Relaxed structures: In0.5Ga0.5As/In0.8125Al0.0625Ga0.125As on InP(001)

Each layer is strained to the substrate's lattice, and an alloy is one quasirandom cell.

A superlattice of the two layers (Al2As48Ga15In31), relaxed in r2SCAN:
96
Lattice="8.3226 0 0 0 8.3226 0 0 0 35.9332" pbc="T T T"
In 8.291 0.005 0.632
Ga 4.19 4.164 0.64
Ga 8.286 4.164 0.623
Ga 4.199 8.32 0.654
As 2.075 4.14 1.935
As 2.187 0.025 2.043
As 6.239 4.24 2.046
As 6.14 8.234 2.154
In 2.113 6.207 3.543
Ga 6.202 6.2 3.546
In 2.124 2.122 3.593
In 6.207 2.113 3.596
As 8.213 6.239 4.954
As 0.006 2.075 5.102
As 4.265 6.137 5.073
As 4.165 2.191 5.223
Ga 4.203 4.209 6.611
In 8.288 4.204 6.598
In 4.197 8.282 6.609
In 8.278 8.272 6.604
As 2.185 4.271 8.017
As 6.142 4.169 8.131
As 2.076 8.213 8.128
As 6.239 0.005 8.243
In 2.111 2.114 9.531
Ga 2.117 6.207 9.521
Ga 6.212 6.216 9.536
Ga 6.203 2.12 9.555
As 0.003 6.145 10.838
As 4.164 6.241 10.94
As 8.217 2.185 10.955
As 4.26 2.078 11.058
Ga 8.284 4.208 12.342
Ga 4.189 4.201 12.353
Ga 4.198 8.279 12.372
In 8.29 8.286 12.371
As 2.076 4.181 13.648
As 6.235 4.274 13.76
As 2.193 8.312 13.77
As 6.131 8.205 13.881
In 2.127 2.128 15.262
In 6.202 2.118 15.268
In 2.117 6.202 15.314
Ga 6.195 6.195 15.306
As 8.208 6.236 16.712
As 0.005 2.08 16.76
As 4.268 6.123 16.849
As 4.163 2.197 16.896
In 8.288 4.165 18.313
In 4.197 8.316 18.318
In 8.277 8.313 18.305
Ga 4.204 4.163 18.358
As 2.169 4.196 19.748
As 2.072 8.285 19.822
As 6.242 0.097 19.941
As 6.16 4.067 19.866
In 2.09 2.097 21.318
Al 6.226 2.097 21.358
In 2.095 6.221 21.41
In 6.23 6.226 21.371
As 4.251 2.082 22.813
As 8.227 2.094 22.793
As 8.303 6.237 22.949
As 4.183 6.244 22.971
In 4.195 0.052 24.466
In 8.281 0.052 24.464
In 4.198 4.113 24.462
In 8.283 4.116 24.459
As 2.086 0.008 25.997
As 2.08 4.149 25.975
As 6.228 0.104 26.112
As 6.241 4.059 26.09
In 2.099 2.091 27.559
Ga 6.229 2.096 27.562
In 2.105 6.226 27.565
In 6.228 6.23 27.562
As 8.225 2.08 28.983
As 4.261 2.159 29.056
As 8.318 6.248 29.108
As 4.179 6.15 29.183
In 4.2 0.036 30.614
In 8.28 0.047 30.62
Ga 4.206 4.111 30.569
In 8.29 4.12 30.609
As 2.202 4.112 31.994
As 2.08 0.029 32.13
As 6.127 4.052 32.116
As 6.237 0.107 32.253
In 2.127 6.191 33.587
In 6.204 6.201 33.627
In 2.124 2.116 33.688
Al 6.202 2.12 33.654
As 8.209 2.195 35.085
As 0.013 6.134 35.12
As 4.28 2.082 35.206
As 4.157 6.243 35.238
